Relaxed crystal structures

KAlBr4 (Pnna), relaxed in r2SCAN+rVV10:
{"group": "Pnna", "cell": {"a": 7.613, "b": 10.132, "c": 10.107}, "sites": [["K", "4d", 0.1763, 0.25, 0.25], ["Al", "4c", 0.25, 0, 0.6812], ["Br", "8e", 0.9892, 0.5451, 0.3158], ["Br", "8e", 0.1683, 0.6783, 0.9471]]}

CsAlBr4 (I41/a), relaxed in r2SCAN+rVV10:
{"group": "I4_1/a", "origin": 2, "cell": {"a": 7.203, "c": 17.503}, "sites": [["Cs", "4b", 0, 0.25, 0.625], ["Al", "4a", 0, 0.25, 0.125], ["Br", "16f", 0.1089, 0.011, 0.2007]]}
